Relaxed structures from a DFT study of Si substituting for Rh at the Σ5 (310)[001] symmetric tilt grain boundary in CsCl-type RhAl

They can include metastable forms and reference structures, such as a clean host or a free molecule. Learned potentials proposed many of the starting structures, and made any amorphous part.

A slab (Al78Rh77Si), relaxed in r2SCAN with the first 24 atoms held:
156
Lattice="8.9356 0 0 0 9.419 0 0 0 38.47" pbc="T T F"
Al 1.491 3.22 15.878
Al 4.47 3.22 15.878
Al 7.448 3.22 15.878
Rh 0.002 1.298 16.538
Rh 2.98 1.298 16.538
Rh 5.959 1.298 16.538
Al 1.491 6.065 16.52
Al 4.47 6.065 16.52
Al 7.448 6.065 16.52
Rh 0.002 4.334 17.822
Rh 2.98 4.334 17.822
Rh 5.959 4.334 17.822
Al 1.491 8.882 17.813
Al 4.47 8.882 17.813
Al 7.448 8.882 17.813
Rh 0.002 1.294 19.109
Rh 2.98 1.294 19.109
Rh 5.959 1.294 19.109
Al 1.491 6.041 19.126
Al 4.47 6.041 19.126
Al 7.448 6.041 19.126
Al 1.491 3.213 19.758
Al 4.47 3.213 19.758
Al 7.448 3.213 19.758
Al 1.515 3.223 6.533
Al 4.436 3.191 6.471
Al 7.509 3.263 6.537
Rh 0.008 1.452 7.326
Rh 2.974 1.398 7.354
Rh 5.972 1.486 7.359
Si 7.519 5.953 7.574
Al 1.52 8.914 8.11
Al 4.483 8.917 8.079
Al 7.414 8.982 8.092
Rh 2.996 4.234 8.192
Rh 5.985 4.326 8.171
Rh 8.892 7.109 9.046
Al 1.485 2.402 9.13
Al 4.446 2.362 9.136
Al 7.47 2.4 9.137
Rh 2.978 7.103 9.109
Rh 5.99 7.088 9.067
Al 1.437 5.205 9.912
Al 4.455 5.239 10.003
Rh 0.01 0.483 10.06
Rh 2.978 0.483 10.088
Rh 5.955 0.466 10.079
Al 7.483 5.166 10.086
Al 1.515 7.985 10.948
Al 7.447 7.992 10.944
Rh 0.01 3.304 11.007
Rh 2.974 3.321 11.001
Rh 5.955 3.31 10.981
Al 4.445 7.984 10.952
Al 1.493 1.409 11.948
Al 4.464 1.412 11.943
Al 7.451 1.409 11.941
Rh 0.01 6.112 11.937
Rh 2.973 6.095 11.97
Rh 5.955 6.107 11.958
Rh 0.002 8.922 12.845
Al 1.492 4.202 12.879
Al 4.467 4.205 12.872
Al 7.449 4.197 12.881
Rh 2.98 8.924 12.865
Rh 5.957 8.921 12.854
Rh 0.001 2.337 13.828
Rh 2.981 2.343 13.816
Rh 5.957 2.341 13.806
Al 1.494 7.048 13.835
Al 4.463 7.046 13.836
Al 7.45 7.046 13.829
Al 1.49 0.434 14.756
Al 4.471 0.435 14.756
Al 7.448 0.435 14.752
Rh 0.002 5.1 14.765
Rh 2.981 5.091 14.781
Rh 5.959 5.092 14.773
Rh 2.979 7.95 15.738
Rh 5.961 7.949 15.728
Rh 0.001 7.95 15.727
Rh 0.001 7.935 19.904
Rh 2.98 7.934 19.903
Rh 5.957 7.935 19.904
Al 1.49 0.422 20.874
Al 4.469 0.422 20.874
Al 7.448 0.422 20.874
Rh 0.001 5.081 20.888
Rh 2.98 5.08 20.887
Rh 5.958 5.081 20.888
Rh 0.001 2.325 21.838
Rh 2.979 2.324 21.838
Rh 5.958 2.324 21.838
Al 1.491 7.03 21.796
Al 4.469 7.03 21.796
Al 7.447 7.03 21.796
Al 1.491 4.177 22.773
Al 4.469 4.177 22.773
Al 7.447 4.177 22.773
Rh 0.001 8.912 22.782
Rh 2.98 8.912 22.781
Rh 5.958 8.912 22.782
Al 1.49 1.393 23.691
Al 4.469 1.393 23.691
Al 7.447 1.393 23.691
Rh 0.001 6.088 23.7
Rh 2.98 6.088 23.699
Rh 5.958 6.088 23.7
Rh 0.002 3.265 24.663
Rh 2.98 3.265 24.663
Rh 5.958 3.264 24.663
Al 1.491 7.98 24.65
Al 4.469 7.98 24.651
Al 7.447 7.98 24.651
Rh 0.001 0.463 25.597
Rh 2.979 0.463 25.597
Rh 5.958 0.463 25.597
Al 1.49 5.156 25.599
Al 4.469 5.156 25.599
Al 7.447 5.156 25.599
Rh 0.001 7.053 26.52
Rh 2.979 7.053 26.52
Rh 5.958 7.053 26.521
Al 1.49 2.334 26.578
Al 4.469 2.334 26.578
Al 7.447 2.334 26.578
Rh 0.001 4.208 27.453
Rh 2.979 4.208 27.453
Rh 5.958 4.208 27.453
Al 1.49 8.973 27.483
Al 4.468 8.973 27.483
Al 7.447 8.973 27.483
Al 1.49 6.108 28.413
Al 4.468 6.108 28.413
Al 7.447 6.108 28.413
Rh 0.001 1.452 28.514
Rh 2.98 1.452 28.514
Rh 5.958 1.452 28.514
Rh 0.001 8.023 29.276
Rh 2.979 8.023 29.276
Rh 5.958 8.023 29.276
Al 1.49 3.333 29.485
Al 4.468 3.333 29.485
Al 7.447 3.333 29.485
Rh 0 5.227 30.195
Rh 2.979 5.227 30.195
Rh 5.957 5.227 30.195
Al 1.49 0.416 30.346
Al 4.468 0.416 30.346
Al 7.447 0.416 30.346
Al 1.49 6.967 31.219
Al 4.468 6.967 31.219
Al 7.447 6.967 31.219
Rh 0.001 8.772 31.985
Rh 2.979 8.772 31.985
Rh 5.958 8.772 31.985

A slab (Al78Rh77Si), relaxed in r2SCAN with the first 24 atoms held:
156
Lattice="8.9356 0 0 0 9.419 0 0 0 38.47" pbc="T T F"
Al 1.491 3.22 15.878
Al 4.47 3.22 15.878
Al 7.448 3.22 15.878
Rh 0.002 1.298 16.538
Rh 2.98 1.298 16.538
Rh 5.959 1.298 16.538
Al 1.491 6.065 16.52
Al 4.47 6.065 16.52
Al 7.448 6.065 16.52
Rh 0.002 4.334 17.822
Rh 2.98 4.334 17.822
Rh 5.959 4.334 17.822
Al 1.491 8.882 17.813
Al 4.47 8.882 17.813
Al 7.448 8.882 17.813
Rh 0.002 1.294 19.109
Rh 2.98 1.294 19.109
Rh 5.959 1.294 19.109
Al 1.491 6.041 19.126
Al 4.47 6.041 19.126
Al 7.448 6.041 19.126
Al 1.491 3.213 19.758
Al 4.47 3.213 19.758
Al 7.448 3.213 19.758
Al 7.455 3.1 6.461
Al 1.512 3.174 6.492
Al 4.455 3.214 6.511
Rh 2.989 1.392 7.34
Rh 0.02 1.363 7.354
Rh 5.946 1.425 7.357
Si 7.523 6.113 7.64
Rh 8.894 4.302 8.137
Al 4.471 8.91 8.09
Al 7.441 8.914 8.079
Rh 2.964 4.262 8.203
Rh 5.995 4.33 8.156
Al 1.524 8.915 8.165
Al 1.516 2.367 9.13
Al 4.448 2.366 9.135
Al 7.45 2.378 9.118
Rh 3.001 7.135 9.142
Rh 6.002 7.091 9.1
Al 4.461 5.217 9.993
Al 1.443 5.292 9.951
Rh 5.968 0.447 10.072
Rh 0.002 0.466 10.078
Rh 2.978 0.475 10.095
Al 7.477 5.201 10.111
Al 1.465 7.962 10.913
Al 7.488 7.966 10.925
Rh 0.014 3.333 10.979
Rh 2.977 3.311 11.007
Rh 5.957 3.294 10.988
Al 4.451 7.988 10.979
Al 1.489 1.411 11.943
Al 4.47 1.405 11.945
Al 7.452 1.409 11.936
Rh 0.01 6.112 11.982
Rh 2.97 6.093 11.966
Rh 5.957 6.103 11.957
Rh 0.003 8.921 12.848
Al 1.491 4.203 12.88
Al 4.468 4.204 12.871
Al 7.45 4.2 12.884
Rh 2.974 8.921 12.864
Rh 5.963 8.919 12.856
Rh 0.002 2.341 13.805
Rh 2.981 2.342 13.816
Rh 5.959 2.341 13.812
Al 1.496 7.049 13.846
Al 4.464 7.048 13.834
Al 7.447 7.046 13.839
Al 7.449 0.435 14.75
Al 1.489 0.436 14.753
Al 4.47 0.434 14.751
Rh 0.002 5.084 14.793
Rh 2.982 5.091 14.78
Rh 5.958 5.094 14.772
Rh 2.981 7.95 15.74
Rh 0.001 7.953 15.729
Rh 5.959 7.95 15.732
Rh 0.001 7.934 19.902
Rh 2.98 7.934 19.902
Rh 5.958 7.934 19.903
Al 1.49 0.421 20.873
Al 4.469 0.421 20.873
Al 7.448 0.421 20.873
Rh 0.001 5.079 20.887
Rh 2.98 5.079 20.886
Rh 5.958 5.08 20.887
Rh 0.001 2.322 21.837
Rh 2.98 2.323 21.837
Rh 5.958 2.323 21.837
Al 1.491 7.028 21.795
Al 4.469 7.028 21.795
Al 7.448 7.028 21.795
Al 1.491 4.175 22.772
Al 4.47 4.175 22.772
Al 7.448 4.175 22.772
Rh 0.002 8.91 22.78
Rh 2.98 8.909 22.78
Rh 5.959 8.91 22.781
Al 1.491 1.391 23.69
Al 4.47 1.391 23.69
Al 7.448 1.391 23.69
Rh 0.002 6.085 23.698
Rh 2.981 6.085 23.698
Rh 5.959 6.085 23.698
Al 1.491 7.977 24.649
Al 4.47 7.977 24.649
Al 7.448 7.977 24.649
Rh 0.002 3.262 24.661
Rh 2.981 3.262 24.661
Rh 5.959 3.262 24.661
Rh 0.002 0.46 25.595
Rh 2.98 0.46 25.595
Rh 5.959 0.46 25.595
Al 1.491 5.153 25.597
Al 4.47 5.153 25.598
Al 7.448 5.153 25.597
Rh 0.002 7.05 26.518
Rh 2.98 7.05 26.518
Rh 5.959 7.05 26.518
Al 1.491 2.33 26.575
Al 4.47 2.33 26.576
Al 7.448 2.33 26.575
Rh 0.002 4.204 27.45
Rh 2.98 4.205 27.451
Rh 5.959 4.205 27.45
Al 1.491 8.97 27.48
Al 4.47 8.97 27.48
Al 7.448 8.97 27.48
Al 1.491 6.105 28.41
Al 4.469 6.105 28.41
Al 7.448 6.105 28.41
Rh 0.002 1.449 28.512
Rh 2.981 1.449 28.512
Rh 5.96 1.449 28.512
Rh 0.002 8.019 29.273
Rh 2.981 8.019 29.273
Rh 5.959 8.019 29.273
Al 1.491 3.329 29.483
Al 4.47 3.329 29.483
Al 7.448 3.329 29.483
Rh 0.001 5.222 30.191
Rh 2.98 5.222 30.192
Rh 5.958 5.222 30.192
Al 1.491 0.412 30.343
Al 4.47 0.412 30.343
Al 7.448 0.412 30.343
Al 1.491 6.962 31.216
Al 4.469 6.962 31.216
Al 7.448 6.962 31.216
Rh 0.002 8.767 31.981
Rh 2.981 8.767 31.981
Rh 5.959 8.767 31.981
